Relaxed structures from a DFT study of C at the Σ9 (221)[1-10] symmetric tilt grain boundary in bcc Mo

They can include metastable forms and reference structures, such as a clean host or a free molecule. Learned potentials proposed many of the starting structures, and made any amorphous part.

A periodic cell (1 C and 144 Mo atoms), relaxed in r2SCAN with the first 21 atoms held:
145
Lattice="6.6838 6.6838 0 -6.6838 6.6838 0 0 0 25.7116" pbc="T T T"
Mo -2.228 5.874 0.525
Mo 2.228 5.874 0.525
Mo 0 12.558 0.525
Mo 0 4.36 0.55
Mo -2.228 11.044 0.55
Mo 2.228 11.044 0.55
Mo -2.228 2.847 0.97
Mo 2.228 2.847 0.97
Mo 0 9.531 0.97
Mo 0 1.44 1.784
Mo -2.228 8.124 1.784
Mo 2.228 8.124 1.784
Mo -2.228 5.255 23.908
Mo 2.228 5.255 23.908
Mo 0 11.939 23.908
Mo -4.456 6.87 24.622
Mo 0 6.87 24.622
Mo 4.456 6.87 24.622
Mo 0 1.664 24.924
Mo -2.228 8.348 24.924
Mo 2.228 8.348 24.924
Mo -4.455 6.613 2.273
Mo -0.002 6.616 2.275
Mo 4.458 6.614 2.275
Mo -2.231 5.05 2.835
Mo 2.227 5.051 2.836
Mo 0.002 11.734 2.835
Mo 0 3.604 3.246
Mo -2.228 10.288 3.246
Mo 2.228 10.288 3.247
Mo -4.455 8.808 3.799
Mo 0 8.807 3.798
Mo 4.456 8.807 3.799
Mo 0.005 0.653 4.364
Mo -2.233 7.337 4.365
Mo 2.227 7.341 4.36
Mo -4.456 5.838 4.879
Mo -0.006 5.837 4.869
Mo 4.463 5.838 4.869
Mo -2.229 4.346 5.384
Mo 2.228 4.35 5.375
Mo 0 11.03 5.384
Mo -0.002 2.857 5.908
Mo -2.226 9.541 5.907
Mo 2.228 9.548 5.909
Mo -4.456 8.058 6.444
Mo -0.004 8.066 6.431
Mo 4.458 8.066 6.432
Mo -2.244 6.573 6.987
Mo 2.228 6.581 6.962
Mo 0.015 13.257 6.987
Mo -4.455 5.081 7.501
Mo -0.007 5.101 7.487
Mo 4.465 5.1 7.488
Mo -2.228 3.593 7.997
Mo 2.228 3.616 7.959
Mo 0.001 10.277 7.997
Mo 0.008 2.132 8.514
Mo -2.235 8.815 8.513
Mo 2.228 8.813 8.522
Mo -0.016 7.313 9.07
Mo 4.473 7.313 9.071
Mo -4.456 7.281 9.163
Mo -2.239 5.804 9.6
Mo 2.228 5.903 9.561
Mo 0.011 12.489 9.601
Mo -0.019 4.367 10.114
Mo -2.209 11.048 10.114
Mo 2.228 11.002 10.159
Mo 2.227 3.104 10.526
Mo -2.216 2.822 10.607
Mo -0.012 9.506 10.607
Mo 0.067 1.424 11.042
Mo -2.294 8.105 11.04
Mo 2.229 8.13 11.061
C -4.455 7.93 11.36
Mo 0.003 6.5 11.729
Mo 4.456 6.501 11.729
Mo -2.153 4.896 12.086
Mo 2.229 5.096 12.081
Mo -0.073 11.58 12.085
Mo -4.456 6.132 12.311
Mo 2.229 2.308 13.324
Mo -0.048 0.783 13.384
Mo -2.223 2.295 13.418
Mo 2.229 7.449 13.394
Mo -2.179 7.468 13.383
Mo -0.006 8.978 13.417
Mo 0.009 3.797 13.877
Mo 2.227 10.441 13.917
Mo -2.242 10.481 13.88
Mo -2.255 5.225 14.649
Mo 0.025 11.908 14.649
Mo 2.226 5.184 14.67
Mo -0.003 6.728 15.132
Mo 4.459 6.73 15.131
Mo -4.457 6.757 15.149
Mo 0.002 1.617 15.696
Mo -2.233 8.3 15.697
Mo 2.227 8.293 15.705
Mo -2.228 3.058 16.123
Mo 2.227 3.051 16.14
Mo -0.002 9.742 16.123
Mo -4.456 4.54 16.688
Mo -0.006 4.544 16.672
Mo 4.46 4.544 16.671
Mo -2.229 6.016 17.232
Mo 2.227 6.016 17.235
Mo -0.002 12.699 17.231
Mo -4.457 7.522 17.747
Mo -0.005 7.517 17.741
Mo 4.459 7.517 17.741
Mo -0.002 2.328 18.26
Mo -2.229 9.012 18.26
Mo 2.227 9.008 18.257
Mo -2.229 3.814 18.788
Mo 2.227 3.816 18.783
Mo -0.001 10.498 18.788
Mo -4.457 5.298 19.307
Mo -0.001 5.298 19.307
Mo 4.454 5.297 19.307
Mo -0.002 0.106 19.842
Mo -2.227 6.79 19.842
Mo 2.227 6.791 19.841
Mo -4.456 8.274 20.364
Mo 0 8.274 20.363
Mo 4.455 8.273 20.363
Mo -0.001 3.086 20.878
Mo -2.229 9.77 20.878
Mo 2.227 9.77 20.879
Mo -2.229 4.561 21.397
Mo 2.227 4.562 21.398
Mo 0 11.245 21.396
Mo -4.457 6.064 21.942
Mo -0.001 6.063 21.941
Mo 4.455 6.063 21.941
Mo -0.001 0.858 22.453
Mo -2.228 7.542 22.453
Mo 2.227 7.541 22.452
Mo -2.229 2.34 23.016
Mo 2.227 2.341 23.017
Mo 0 9.024 23.016
Mo -0.001 3.825 23.5
Mo -2.229 10.509 23.5
Mo 2.226 10.508 23.501

A periodic cell (1 C and 143 Mo atoms), relaxed in r2SCAN with the first 21 atoms held:
144
Lattice="6.6838 6.6838 0 -6.6838 6.6838 0 0 0 25.7116" pbc="T T T"
Mo -2.228 5.874 0.525
Mo 2.228 5.874 0.525
Mo 0 12.558 0.525
Mo 0 4.36 0.55
Mo -2.228 11.044 0.55
Mo 2.228 11.044 0.55
Mo -2.228 2.847 0.97
Mo 2.228 2.847 0.97
Mo 0 9.531 0.97
Mo 0 1.44 1.784
Mo -2.228 8.124 1.784
Mo 2.228 8.124 1.784
Mo -2.228 5.255 23.908
Mo 2.228 5.255 23.908
Mo 0 11.939 23.908
Mo -4.456 6.87 24.622
Mo 0 6.87 24.622
Mo 4.456 6.87 24.622
Mo 0 1.664 24.924
Mo -2.228 8.348 24.924
Mo 2.228 8.348 24.924
Mo -4.456 6.591 2.296
Mo 0.002 6.592 2.285
Mo 4.455 6.591 2.287
Mo -2.229 5.021 2.847
Mo 2.227 5.019 2.845
Mo 0.001 11.704 2.847
Mo -0.002 3.571 3.269
Mo -2.227 10.254 3.269
Mo 2.227 10.253 3.268
Mo -4.456 8.761 3.825
Mo -0.001 8.761 3.828
Mo 4.458 8.761 3.827
Mo -0.008 0.602 4.391
Mo -2.22 7.285 4.391
Mo 2.227 7.284 4.389
Mo -4.456 5.781 4.9
Mo 0.002 5.774 4.902
Mo 4.453 5.775 4.901
Mo -2.231 4.28 5.41
Mo 2.227 4.28 5.408
Mo 0.002 10.964 5.41
Mo 2.228 9.471 5.94
Mo 0.005 2.791 5.953
Mo -2.233 9.475 5.953
Mo -4.457 7.982 6.469
Mo 0.014 7.989 6.474
Mo 4.44 7.988 6.474
Mo -2.219 6.483 7.007
Mo 2.227 6.479 7.021
Mo -0.01 13.168 7.007
Mo -4.456 4.996 7.529
Mo -0.001 4.998 7.527
Mo 4.458 4.997 7.528
Mo -2.235 3.489 8.062
Mo 2.228 3.528 8.076
Mo 0.006 10.173 8.062
Mo -0.024 2.033 8.557
Mo -2.205 8.717 8.557
Mo 2.228 8.689 8.611
Mo 0.004 7.142 9.124
Mo 4.449 7.141 9.124
Mo -4.456 7.216 9.105
Mo -2.214 5.717 9.629
Mo -0.015 12.4 9.629
Mo 2.227 5.752 9.655
Mo -0.007 4.215 10.234
Mo -2.221 10.898 10.235
Mo 2.228 11.031 10.191
Mo 2.226 2.706 10.633
Mo -2.398 2.625 10.706
C 2.229 8.884 10.741
Mo 0.17 9.304 10.709
Mo -0.03 1.336 11.004
Mo -2.202 8.024 11.005
Mo -4.453 6.34 12.004
Mo 2.229 4.844 12.052
Mo -2.229 4.878 12.079
Mo 0 6.299 12.088
Mo 4.461 6.3 12.09
Mo 0.002 11.56 12.077
Mo 2.231 7.848 12.544
Mo 0.015 0.893 13.338
Mo -2.233 7.576 13.339
Mo -2.198 2.444 13.464
Mo 2.232 2.419 13.45
Mo -0.024 9.128 13.465
Mo 0.017 3.923 13.863
Mo -2.243 10.607 13.864
Mo 2.23 10.635 13.932
Mo 2.23 5.468 14.502
Mo -2.225 5.375 14.61
Mo 0 12.059 14.609
Mo 0.063 6.88 15.026
Mo 4.398 6.88 15.025
Mo -4.453 6.863 15.133
Mo 2.23 8.387 15.503
Mo 0.009 1.713 15.68
Mo -2.235 8.397 15.68
Mo -2.229 3.156 16.085
Mo 2.229 3.186 16.069
Mo 0.005 9.84 16.085
Mo -4.454 4.63 16.638
Mo 0.013 4.657 16.62
Mo 4.446 4.657 16.621
Mo 2.229 6.123 17.146
Mo -2.207 6.116 17.188
Mo -0.02 12.8 17.187
Mo -4.455 7.598 17.724
Mo 0.019 7.614 17.681
Mo 4.439 7.614 17.681
Mo 0.005 2.415 18.225
Mo -2.232 9.1 18.226
Mo 2.229 9.082 18.202
Mo -2.227 3.889 18.75
Mo 2.229 3.897 18.747
Mo 0.001 10.573 18.75
Mo -4.456 5.365 19.271
Mo 0.007 5.37 19.27
Mo 4.449 5.371 19.269
Mo -0.008 0.17 19.811
Mo -2.218 6.853 19.812
Mo 2.228 6.854 19.801
Mo -4.455 8.329 20.342
Mo 0.002 8.329 20.329
Mo 4.455 8.33 20.329
Mo 0.001 3.136 20.852
Mo -2.228 9.82 20.852
Mo 2.228 9.817 20.851
Mo -2.227 4.605 21.372
Mo 2.228 4.607 21.37
Mo 0 11.289 21.371
Mo -4.457 6.095 21.918
Mo 0.003 6.095 21.922
Mo 4.453 6.096 21.922
Mo -0.002 0.883 22.438
Mo -2.226 7.567 22.439
Mo 2.229 7.57 22.434
Mo -2.227 2.358 22.997
Mo 2.229 2.359 22.997
Mo 0 9.043 22.997
Mo 0 3.841 23.482
Mo -2.228 10.524 23.482
Mo 2.228 10.523 23.481

A periodic cell (1 C and 144 Mo atoms), relaxed in r2SCAN with the first 21 atoms held:
145
Lattice="6.6838 6.6838 0 -6.6838 6.6838 0 0 0 25.7116" pbc="T T T"
Mo -2.228 5.874 0.525
Mo 2.228 5.874 0.525
Mo 0 12.558 0.525
Mo 0 4.36 0.55
Mo -2.228 11.044 0.55
Mo 2.228 11.044 0.55
Mo -2.228 2.847 0.97
Mo 2.228 2.847 0.97
Mo 0 9.531 0.97
Mo 0 1.44 1.784
Mo -2.228 8.124 1.784
Mo 2.228 8.124 1.784
Mo -2.228 5.255 23.908
Mo 2.228 5.255 23.908
Mo 0 11.939 23.908
Mo -4.456 6.87 24.622
Mo 0 6.87 24.622
Mo 4.456 6.87 24.622
Mo 0 1.664 24.924
Mo -2.228 8.348 24.924
Mo 2.228 8.348 24.924
Mo -4.456 6.602 2.272
Mo 0.001 6.599 2.271
Mo 4.456 6.598 2.271
Mo -2.228 5.028 2.83
Mo 2.228 5.026 2.831
Mo 0 11.711 2.83
Mo 2.228 10.269 3.248
Mo 0.001 3.582 3.25
Mo -2.231 10.266 3.251
Mo -4.455 8.777 3.808
Mo -0.004 8.779 3.798
Mo 4.461 8.779 3.799
Mo 0 0.619 4.361
Mo -2.228 7.303 4.361
Mo 2.228 7.306 4.354
Mo -4.455 5.797 4.867
Mo 0.001 5.795 4.865
Mo 4.456 5.795 4.865
Mo -2.22 4.304 5.38
Mo 2.228 4.3 5.387
Mo -0.008 10.988 5.38
Mo 0.014 2.816 5.924
Mo -2.24 9.499 5.922
Mo 2.229 9.511 5.905
Mo -4.456 7.998 6.431
Mo -0.002 8.02 6.424
Mo 4.458 8.02 6.425
Mo 2.229 6.524 6.932
Mo -2.222 6.505 6.959
Mo -0.005 13.188 6.96
Mo -4.455 5.029 7.48
Mo 0.016 5.033 7.502
Mo 4.444 5.034 7.501
Mo -2.215 3.539 8.007
Mo -0.01 10.223 8.006
Mo 2.23 3.508 8.097
Mo 0.002 2.024 8.501
Mo -2.228 8.709 8.5
Mo 2.23 8.793 8.501
Mo 0.008 7.247 9.044
Mo 4.45 7.246 9.046
Mo -4.454 7.173 9.082
Mo 2.229 5.986 9.536
Mo -2.217 5.73 9.581
Mo -0.009 12.415 9.582
C 2.229 4.052 10.193
Mo 0.082 4.228 10.155
Mo -2.307 10.911 10.153
Mo 2.229 10.987 10.191
Mo -2.24 2.792 10.596
Mo 0.015 9.476 10.593
Mo -0.12 1.273 10.957
Mo 2.232 2.252 11.033
Mo -2.104 7.955 10.956
Mo 2.229 8.133 11.047
Mo 0.026 6.425 11.847
Mo 4.431 6.423 11.854
Mo -2.164 4.922 12.058
Mo 2.228 4.96 12.107
Mo -0.061 11.603 12.057
Mo -4.456 6.246 12.29
Mo 0.055 0.926 13.325
Mo -2.286 7.611 13.324
Mo -2.212 2.378 13.431
Mo 2.228 7.553 13.383
Mo -0.018 9.06 13.43
Mo 2.226 2.469 13.642
Mo 2.227 10.58 13.84
Mo -0.007 3.932 13.878
Mo -2.227 10.616 13.878
Mo -2.243 5.352 14.612
Mo 0.01 12.034 14.611
Mo 2.225 5.354 14.678
Mo -0.019 6.821 15.138
Mo 4.472 6.82 15.138
Mo -4.458 6.806 15.178
Mo -0.015 1.675 15.71
Mo -2.216 8.358 15.709
Mo 2.226 8.374 15.704
Mo -2.232 3.141 16.106
Mo 0 9.825 16.105
Mo 2.227 3.147 16.168
Mo -4.458 4.613 16.676
Mo -0.011 4.623 16.68
Mo 4.463 4.622 16.68
Mo -2.23 6.086 17.229
Mo 2.226 6.099 17.24
Mo -0.002 12.769 17.229
Mo 0 7.585 17.748
Mo 4.453 7.584 17.748
Mo -4.457 7.585 17.754
Mo -0.009 2.388 18.263
Mo -2.224 9.072 18.263
Mo 2.226 9.074 18.257
Mo -2.23 3.867 18.788
Mo 2.227 3.872 18.796
Mo 0 10.552 18.788
Mo -4.458 5.348 19.307
Mo 4.455 5.35 19.308
Mo -0.003 5.35 19.308
Mo -0.003 0.151 19.842
Mo -2.227 6.835 19.843
Mo 2.226 6.84 19.844
Mo -4.457 8.314 20.368
Mo 0.001 8.316 20.365
Mo 4.453 8.316 20.366
Mo -0.003 3.122 20.884
Mo -2.227 9.805 20.883
Mo 2.227 9.807 20.881
Mo -2.23 4.594 21.394
Mo 2.226 4.594 21.394
Mo 0 11.277 21.394
Mo -4.457 6.088 21.945
Mo -0.001 6.089 21.944
Mo 4.455 6.088 21.944
Mo -0.002 0.878 22.454
Mo -2.228 7.563 22.454
Mo 2.227 7.563 22.454
Mo -2.229 2.356 23.018
Mo 2.228 2.357 23.017
Mo 0 9.04 23.018
Mo -0.001 3.836 23.499
Mo -2.229 10.52 23.499
Mo 2.227 10.52 23.5

A periodic cell (1 C and 143 Mo atoms), relaxed in r2SCAN with the first 21 atoms held:
144
Lattice="6.6838 6.6838 0 -6.6838 6.6838 0 0 0 25.7116" pbc="T T T"
Mo -2.228 5.874 0.525
Mo 2.228 5.874 0.525
Mo 0 12.558 0.525
Mo 0 4.36 0.55
Mo -2.228 11.044 0.55
Mo 2.228 11.044 0.55
Mo -2.228 2.847 0.97
Mo 2.228 2.847 0.97
Mo 0 9.531 0.97
Mo 0 1.44 1.784
Mo -2.228 8.124 1.784
Mo 2.228 8.124 1.784
Mo -2.228 5.255 23.908
Mo 2.228 5.255 23.908
Mo 0 11.939 23.908
Mo -4.456 6.87 24.622
Mo 0 6.87 24.622
Mo 4.456 6.87 24.622
Mo 0 1.664 24.924
Mo -2.228 8.348 24.924
Mo 2.228 8.348 24.924
Mo -4.455 6.598 2.297
Mo 0.001 6.6 2.293
Mo 4.455 6.599 2.293
Mo -2.229 5.033 2.849
Mo 2.227 5.032 2.848
Mo -0.001 11.715 2.848
Mo -0.003 3.583 3.269
Mo -2.227 10.265 3.27
Mo 2.226 10.265 3.268
Mo -4.456 8.775 3.824
Mo 0.001 8.778 3.829
Mo 4.454 8.778 3.828
Mo -0.007 0.62 4.391
Mo -2.225 7.304 4.391
Mo 2.226 7.306 4.394
Mo -4.458 5.797 4.907
Mo 0.002 5.8 4.905
Mo 4.451 5.8 4.905
Mo -2.234 4.302 5.419
Mo 2.225 4.308 5.414
Mo 0.001 10.986 5.42
Mo -0.004 2.818 5.944
Mo -2.227 9.501 5.948
Mo 2.227 9.493 5.959
Mo -4.459 8.011 6.468
Mo 0.008 8.016 6.485
Mo 4.444 8.013 6.485
Mo -2.217 6.516 7.014
Mo 2.226 6.519 7.031
Mo -0.017 13.198 7.015
Mo -4.461 5.024 7.546
Mo 0 5.04 7.54
Mo 4.451 5.035 7.538
Mo 2.224 3.538 8.04
Mo -2.243 3.527 8.062
Mo 0.007 10.208 8.068
Mo -0.021 2.06 8.547
Mo -2.215 8.741 8.553
Mo 2.223 8.731 8.629
Mo -4.46 7.22 9.107
Mo 0.041 7.245 9.174
Mo 4.403 7.245 9.177
Mo -2.226 5.758 9.623
Mo -0.021 12.443 9.631
Mo 2.235 5.795 9.673
Mo -0.018 4.27 10.184
Mo 2.224 10.925 10.219
Mo -2.219 10.955 10.194
Mo 2.223 2.771 10.604
Mo -2.281 2.753 10.71
Mo 0.047 9.439 10.72
Mo -0.016 1.385 11.024
Mo -2.222 8.062 11.04
Mo 2.234 7.921 11.564
Mo -4.469 6.43 11.838
Mo 0.026 6.394 11.944
Mo 2.197 4.835 12.05
Mo -2.218 4.984 12.076
Mo 4.383 6.38 12.063
Mo -0.017 11.66 12.077
Mo 0.001 0.874 13.352
Mo -2.278 2.382 13.436
Mo 2.215 2.391 13.427
Mo -2.253 7.535 13.364
Mo -0.056 9.067 13.436
C 3.076 7.391 13.56
Mo -0.002 3.918 13.814
Mo -2.207 10.55 13.835
Mo 2.188 10.596 13.803
Mo 2.244 5.506 14.444
Mo -2.246 5.302 14.613
Mo 0.009 11.999 14.617
Mo -4.469 6.809 15.12
Mo -0.007 6.823 15.064
Mo 4.51 6.808 15.112
Mo 2.228 8.344 15.379
Mo 0.015 1.695 15.674
Mo -2.251 8.36 15.681
Mo 2.226 3.165 16.048
Mo -2.238 3.119 16.073
Mo 0.004 9.801 16.064
Mo -4.457 4.58 16.625
Mo 0.016 4.629 16.601
Mo 4.441 4.608 16.619
Mo 2.232 6.102 17.132
Mo -2.222 6.08 17.192
Mo 0.001 12.761 17.204
Mo -4.457 7.571 17.714
Mo 0.024 7.589 17.67
Mo 4.434 7.591 17.684
Mo 0.005 2.392 18.215
Mo -2.234 9.073 18.22
Mo 2.223 9.057 18.188
Mo -2.225 3.865 18.742
Mo 2.225 3.874 18.738
Mo -0.001 10.545 18.74
Mo -4.454 5.335 19.273
Mo 4.449 5.349 19.263
Mo 0.006 5.35 19.259
Mo -0.009 0.15 19.806
Mo -2.218 6.835 19.802
Mo 2.226 6.834 19.795
Mo -4.455 8.311 20.335
Mo 0.003 8.312 20.324
Mo 4.454 8.313 20.324
Mo 0.002 3.122 20.848
Mo -2.23 9.805 20.846
Mo 2.229 9.799 20.844
Mo -2.227 4.591 21.368
Mo 2.227 4.595 21.365
Mo -0.001 11.274 21.369
Mo -4.457 6.084 21.916
Mo 0.001 6.086 21.917
Mo 4.453 6.085 21.919
Mo -0.002 0.875 22.436
Mo -2.227 7.559 22.436
Mo 2.228 7.561 22.43
Mo -2.228 2.351 22.991
Mo 2.227 2.351 22.993
Mo -0.001 9.036 22.992
Mo 0 3.836 23.48
Mo -2.23 10.519 23.481
Mo 2.227 10.518 23.48

A periodic cell (1 C and 144 Mo atoms), relaxed in r2SCAN with the first 21 atoms held:
145
Lattice="6.6838 6.6838 0 -6.6838 6.6838 0 0 0 25.7116" pbc="T T T"
Mo -2.228 5.874 0.525
Mo 2.228 5.874 0.525
Mo 0 12.558 0.525
Mo 0 4.36 0.55
Mo -2.228 11.044 0.55
Mo 2.228 11.044 0.55
Mo -2.228 2.847 0.97
Mo 2.228 2.847 0.97
Mo 0 9.531 0.97
Mo 0 1.44 1.784
Mo -2.228 8.124 1.784
Mo 2.228 8.124 1.784
Mo -2.228 5.255 23.908
Mo 2.228 5.255 23.908
Mo 0 11.939 23.908
Mo -4.456 6.87 24.622
Mo 0 6.87 24.622
Mo 4.456 6.87 24.622
Mo 0 1.664 24.924
Mo -2.228 8.348 24.924
Mo 2.228 8.348 24.924
Mo -4.455 6.6 2.267
Mo 0 6.6 2.268
Mo 4.456 6.599 2.268
Mo -2.228 5.031 2.83
Mo 2.228 5.031 2.829
Mo 0 11.716 2.83
Mo -0.001 3.585 3.243
Mo -2.227 10.268 3.243
Mo 2.228 10.269 3.244
Mo -4.456 8.782 3.797
Mo 0.002 8.783 3.796
Mo 4.455 8.783 3.795
Mo -0.001 0.624 4.355
Mo -2.228 7.308 4.355
Mo 2.228 7.308 4.354
Mo -4.456 5.804 4.864
Mo 0.001 5.804 4.862
Mo 4.455 5.804 4.863
Mo -2.228 4.31 5.378
Mo 2.228 4.306 5.375
Mo -0.001 10.993 5.378
Mo -0.003 2.821 5.903
Mo -2.224 9.505 5.903
Mo 2.229 9.507 5.907
Mo -4.456 8.017 6.421
Mo 0 8.02 6.425
Mo 4.455 8.02 6.424
Mo -2.224 6.524 6.958
Mo 2.229 6.526 6.956
Mo -0.003 13.208 6.958
Mo -4.455 5.037 7.485
Mo 0.002 5.039 7.481
Mo 4.456 5.038 7.481
Mo -2.227 3.545 8.004
Mo 2.228 3.546 7.977
Mo 0.001 10.229 8.003
Mo -0.003 2.064 8.508
Mo -2.225 8.748 8.508
Mo 2.229 8.752 8.506
Mo -4.456 7.23 9.041
Mo 0.007 7.248 9.053
Mo 4.45 7.248 9.053
Mo -2.214 5.767 9.572
Mo 2.228 5.764 9.556
Mo -0.013 12.451 9.572
Mo 0.012 4.293 10.126
Mo -2.238 10.978 10.126
Mo 2.228 10.977 10.15
Mo -2.22 2.809 10.618
Mo 2.228 2.776 10.558
Mo -0.008 9.493 10.617
Mo -0.006 1.361 11.014
Mo -2.218 8.046 11.014
Mo 2.229 8.048 11.003
Mo -4.455 6.383 11.706
Mo 0.044 6.447 11.741
Mo 4.415 6.446 11.741
Mo -2.188 4.979 12.08
Mo 2.229 4.963 12.109
Mo -0.038 11.661 12.081
Mo -4.454 8.678 13.137
Mo -0.047 0.758 13.362
Mo -2.225 2.351 13.414
Mo -2.179 7.441 13.362
Mo 2.229 7.604 13.353
Mo -0.003 9.034 13.414
Mo 2.227 10.584 13.846
Mo 0.015 3.826 13.897
C 2.227 3.802 13.898
Mo -2.245 10.51 13.896
Mo -2.234 5.26 14.672
Mo 0.003 11.944 14.672
Mo 2.227 5.581 14.816
Mo -4.457 6.786 15.164
Mo -0.026 6.837 15.178
Mo 4.481 6.838 15.179
Mo -0.002 1.654 15.697
Mo -2.228 8.338 15.697
Mo 2.227 8.427 15.71
Mo 2.227 3.129 16.042
Mo -2.22 3.124 16.131
Mo -0.01 9.808 16.13
Mo -4.457 4.614 16.701
Mo 0.006 4.618 16.691
Mo 4.448 4.618 16.691
Mo -2.23 6.071 17.253
Mo 2.226 6.106 17.308
Mo -0.001 12.754 17.253
Mo -4.457 7.571 17.748
Mo -0.008 7.587 17.761
Mo 4.462 7.587 17.76
Mo 0.013 2.385 18.25
Mo -2.243 9.069 18.25
Mo 2.226 9.075 18.276
Mo -2.225 3.866 18.796
Mo 2.227 3.859 18.792
Mo -0.004 10.55 18.796
Mo -4.457 5.345 19.321
Mo -0.004 5.342 19.321
Mo 4.456 5.342 19.321
Mo 0 0.151 19.849
Mo -2.23 6.834 19.849
Mo 2.227 6.84 19.865
Mo -4.456 8.313 20.364
Mo -0.007 8.315 20.373
Mo 4.463 8.315 20.373
Mo 0.001 3.119 20.883
Mo -2.231 9.803 20.883
Mo 2.228 9.808 20.887
Mo -2.229 4.592 21.403
Mo 2.227 4.591 21.401
Mo 0 11.277 21.402
Mo -4.456 6.09 21.948
Mo -0.002 6.087 21.949
Mo 4.457 6.088 21.949
Mo 0.001 0.878 22.458
Mo -2.231 7.562 22.458
Mo 2.227 7.562 22.457
Mo -2.228 2.356 23.024
Mo 2.228 2.356 23.019
Mo -0.001 9.039 23.022
Mo -0.001 3.835 23.502
Mo -2.229 10.519 23.502
Mo 2.226 10.519 23.505

A periodic cell (1 C and 144 Mo atoms), relaxed in r2SCAN with the first 21 atoms held:
145
Lattice="6.6838 6.6838 0 -6.6838 6.6838 0 0 0 25.7116" pbc="T T T"
Mo -2.228 5.874 0.525
Mo 2.228 5.874 0.525
Mo 0 12.558 0.525
Mo 0 4.36 0.55
Mo -2.228 11.044 0.55
Mo 2.228 11.044 0.55
Mo -2.228 2.847 0.97
Mo 2.228 2.847 0.97
Mo 0 9.531 0.97
Mo 0 1.44 1.784
Mo -2.228 8.124 1.784
Mo 2.228 8.124 1.784
Mo -2.228 5.255 23.908
Mo 2.228 5.255 23.908
Mo 0 11.939 23.908
Mo -4.456 6.87 24.622
Mo 0 6.87 24.622
Mo 4.456 6.87 24.622
Mo 0 1.664 24.924
Mo -2.228 8.348 24.924
Mo 2.228 8.348 24.924
Mo -4.458 6.61 2.269
Mo -0.002 6.61 2.269
Mo 4.453 6.609 2.269
Mo -2.234 5.044 2.833
Mo 2.221 5.043 2.831
Mo -0.006 11.728 2.832
Mo -0.007 3.597 3.242
Mo -2.234 10.281 3.241
Mo 2.222 10.281 3.243
Mo -4.462 8.797 3.796
Mo -0.005 8.799 3.795
Mo 4.448 8.798 3.796
Mo -0.01 0.643 4.355
Mo -2.235 7.326 4.357
Mo 2.219 7.328 4.357
Mo -4.465 5.824 4.865
Mo -0.009 5.824 4.864
Mo 4.445 5.824 4.864
Mo -2.24 4.332 5.38
Mo 2.215 4.332 5.375
Mo -0.01 11.014 5.378
Mo -0.016 2.846 5.902
Mo -2.236 9.53 5.902
Mo 2.217 9.533 5.908
Mo -4.469 8.044 6.417
Mo -0.009 8.049 6.425
Mo 4.438 8.05 6.426
Mo -2.239 6.554 6.96
Mo 2.211 6.56 6.959
Mo -0.018 13.237 6.957
Mo -4.469 5.07 7.487
Mo -0.018 5.074 7.484
Mo 4.442 5.074 7.478
Mo -2.244 3.581 8.008
Mo 2.211 3.584 7.973
Mo -0.014 10.263 8.001
Mo -0.027 2.102 8.496
Mo -2.234 8.787 8.498
Mo 2.212 8.792 8.521
Mo -4.476 7.271 9.036
Mo -0.017 7.288 9.063
Mo 4.427 7.29 9.053
Mo -2.239 5.814 9.583
Mo 2.207 5.819 9.564
Mo -0.029 12.486 9.569
Mo -2.241 11.021 10.129
Mo 2.209 11.019 10.15
Mo -0.024 4.329 10.15
Mo 2.206 2.843 10.501
Mo -2.245 2.855 10.639
Mo -0.024 9.533 10.623
Mo -0.036 1.382 10.994
Mo -2.262 8.096 11.014
Mo 2.209 8.115 11.033
Mo -4.485 6.497 11.728
Mo 4.414 6.481 11.749
Mo -0.009 6.508 11.759
Mo 2.212 5.031 12.028
Mo -2.246 5.059 12.088
Mo -0.04 11.688 12.074
Mo 1.922 2.432 13.066
Mo -0.079 0.806 13.358
Mo -2.264 2.353 13.41
Mo -2.247 7.512 13.374
Mo 2.231 7.539 13.375
Mo 0.002 9.014 13.399
Mo -0.093 3.89 13.834
Mo 2.227 10.567 13.825
Mo -2.255 10.504 13.91
C -3.472 8.749 14.521
Mo 2.206 5.283 14.615
Mo 0.015 11.944 14.649
Mo -2.25 5.284 14.672
Mo 4.444 6.74 15.133
Mo 0.033 6.751 15.138
Mo -4.46 6.865 15.12
Mo -0.038 1.653 15.687
Mo 2.239 8.319 15.709
Mo -2.028 8.265 15.869
Mo -2.235 3.091 16.119
Mo 2.246 3.077 16.087
Mo 0.057 9.792 16.134
Mo -4.442 4.578 16.682
Mo 0 4.576 16.683
Mo 4.473 4.562 16.683
Mo 2.244 6.025 17.228
Mo 0.019 12.739 17.221
Mo -2.22 6.019 17.261
Mo -4.439 7.548 17.749
Mo 4.467 7.537 17.74
Mo 0.059 7.529 17.794
Mo 0.015 2.355 18.248
Mo -2.21 9.045 18.309
Mo 2.247 9.029 18.266
Mo -2.217 3.826 18.797
Mo 2.239 3.835 18.795
Mo 0.021 10.521 18.797
Mo -4.449 5.313 19.311
Mo 0.015 5.309 19.316
Mo 4.471 5.32 19.308
Mo 0.013 0.126 19.837
Mo -2.215 6.805 19.855
Mo 2.252 6.801 19.857
Mo -4.45 8.289 20.372
Mo 0.019 8.288 20.378
Mo 4.47 8.292 20.364
Mo 0.01 3.096 20.883
Mo -2.217 9.787 20.893
Mo 2.239 9.782 20.886
Mo -2.22 4.572 21.4
Mo 2.236 4.573 21.401
Mo 0.01 11.259 21.401
Mo -4.452 6.075 21.944
Mo 0.008 6.071 21.948
Mo 4.467 6.073 21.946
Mo 0.004 0.866 22.453
Mo -2.223 7.549 22.458
Mo 2.236 7.549 22.457
Mo -2.224 2.346 23.023
Mo 2.232 2.347 23.021
Mo 0.006 9.03 23.027
Mo 0.002 3.828 23.503
Mo -2.225 10.513 23.502
Mo 2.231 10.514 23.504
